Relaxed structures from a DFT study of interstitial F in In2O3 (Ia-3)

They can include metastable forms and reference structures, such as a clean host or a free molecule. Learned potentials proposed many of the starting structures, and made any amorphous part.

A periodic cell (FIn64O96, charge -1), relaxed in HSEsol:
161
Lattice="-10.0584 0 10.0584 -10.0584 0 -10.0584 0 -10.0584 -10.0584" pbc="T T T"
O -8.872 -8.955 -16.638
O -11.612 -8.873 -16.186
In -10.059 -7.549 -15.43
In -7.546 -9.717 -15.088
O -13.513 -8.872 -13.991
O -8.96 -8.505 -13.902
O -11.155 -6.604 -13.901
O -6.255 -8.959 -13.527
In -12.567 -7.55 -12.579
In -7.547 -7.544 -12.575
In -10.403 -5.041 -12.574
O -11.245 -8.963 -11.633
O -8.868 -6.134 -11.615
O -13.981 -8.503 -11.254
O -3.915 -8.508 -11.26
O -8.506 -8.873 -11.165
O -6.135 -6.582 -11.247
O -11.615 -6.226 -11.165
O -11.161 -3.511 -11.221
In -10.055 -7.543 -10.414
In -12.572 -9.714 -10.07
In -7.542 -5.368 -10.055
In -2.526 -9.726 -10.044
In -12.565 -4.696 -10.047
In -15.099 -7.552 -9.724
In -5.024 -7.546 -9.731
In -10.056 -2.515 -9.722
O -16.658 -8.872 -8.957
O -6.588 -8.868 -8.953
O -13.555 -6.21 -8.969
O -3.478 -6.218 -8.952
O -11.17 -8.496 -8.93
O -8.953 -6.582 -8.877
O -8.508 -3.845 -8.948
O -13.987 -3.476 -8.863
O -11.615 -1.194 -8.948
O -1.1 -8.498 -8.833
O -13.926 -8.956 -8.539
O -3.849 -8.952 -8.505
O -16.283 -6.13 -8.505
O -6.214 -6.138 -8.506
O -11.246 -3.929 -8.489
O -8.875 -1.106 -8.501
In -10.422 -10.048 -7.563
In -12.592 -7.525 -7.584
In -5.375 -10.053 -7.543
In -17.606 -7.544 -7.544
In -7.56 -7.542 -7.534
In -2.515 -7.546 -7.541
In -14.759 -5.022 -7.541
In -9.721 -5.042 -7.529
In -4.69 -5.026 -7.546
In -12.573 -2.515 -7.54
In -7.545 -2.514 -7.543
In -10.4 -0.001 -7.542
O -8.898 -8.956 -6.578
O -11.254 -6.147 -6.581
O -1.186 -6.136 -6.582
O -16.284 -3.916 -6.58
O -6.214 -3.92 -6.58
O -13.903 -1.099 -6.583
O -11.704 -8.897 -6.314
O -16.198 -8.503 -6.223
O -6.129 -8.498 -6.222
O -14.001 -6.56 -6.227
O -3.925 -6.586 -6.219
O -8.953 -3.473 -6.213
O -11.162 -1.552 -6.216
O -18.562 -6.215 -6.127
O -8.513 -6.215 -6.133
O -13.542 -3.831 -6.13
O -3.477 -3.849 -6.135
O -6.586 -1.184 -6.134
In -15.091 -2.508 -5.367
In -5.017 -2.501 -5.367
In -10.102 -7.595 -5.337
In -7.524 -9.696 -5.018
In -12.573 -5.354 -5.029
In -2.516 -5.386 -5.033
In -17.603 -4.684 -5.023
In -7.544 -4.694 -5.031
In -12.568 -0.343 -5.029
In -15.102 -7.533 -4.696
In -5.018 -7.545 -4.685
In -10.058 -2.513 -4.688
F -11.129 -8.989 -3.959
O -13.644 -8.88 -3.947
O -8.774 -8.413 -3.867
O -11.141 -6.473 -3.85
O -16.641 -6.21 -3.923
O -6.549 -6.192 -3.927
O -1.563 -3.901 -3.918
O -11.62 -3.804 -3.93
O -8.508 -1.187 -3.926
O -16.193 -3.471 -3.839
O -6.13 -3.46 -3.842
O -13.981 -1.553 -3.843
O -3.912 -1.553 -3.833
O -6.158 -8.947 -3.466
O -13.886 -6.144 -3.478
O -3.833 -6.136 -3.473
O -18.924 -3.93 -3.468
O -8.865 -3.919 -3.473
O -11.244 -1.099 -3.476
In -9.751 -10.015 -2.566
In -12.506 -7.611 -2.582
In -7.503 -7.525 -2.496
In -15.415 -5.035 -2.517
In -10.391 -5.016 -2.504
In -5.363 -5.018 -2.522
In -2.534 -2.556 -2.495
In -17.612 -2.499 -2.512
In -12.571 -2.512 -2.514
In -7.544 -2.511 -2.515
In -14.732 -0.004 -2.513
In -9.716 0 -2.52
In -4.705 0 -2.515
O -13.899 -3.924 -1.552
O -16.268 -1.106 -1.552
O -8.861 -6.116 -1.53
O -3.849 -3.941 -1.533
O -6.228 -1.102 -1.546
O -11.237 -8.977 -1.444
O -6.118 -6.563 -1.181
O -11.165 -3.476 -1.181
O -8.96 -1.555 -1.185
O -19.013 -1.546 -1.186
O -8.506 -8.863 -1.117
O -11.61 -6.231 -1.115
O -16.64 -3.845 -1.108
O -6.582 -3.835 -1.101
O -13.531 -1.191 -1.105
O -3.498 -1.198 -1.086
In -10.059 -7.544 -0.325
In -15.091 -2.517 -0.339
In -5.036 -2.513 -0.329
In -7.546 -5.358 0.007
In -12.571 -4.702 -0.005
In -17.617 -0.338 -0.012
In -7.551 -0.338 0.004
In -10.065 -2.514 0.346
O -8.508 -3.833 1.114
O -11.62 -1.193 1.1
O -8.957 -6.576 1.199
O -13.98 -3.477 1.185
O -16.198 -1.551 1.184
O -6.144 -1.551 1.196
O -11.249 -3.925 1.559
O -8.881 -1.099 1.553
In -9.721 -5.026 2.522
In -12.575 -2.505 2.53
In -7.558 -2.501 2.528
In -15.424 -0.003 2.515
O -13.902 -1.104 3.484
O -8.96 -3.476 3.851
O -11.161 -1.549 3.868
O -6.583 -1.178 3.93
In -12.522 -0.308 5.073
In -10.069 -2.535 5.393
O -8.51 -1.161 6.132
O -11.221 -1.285 6.675
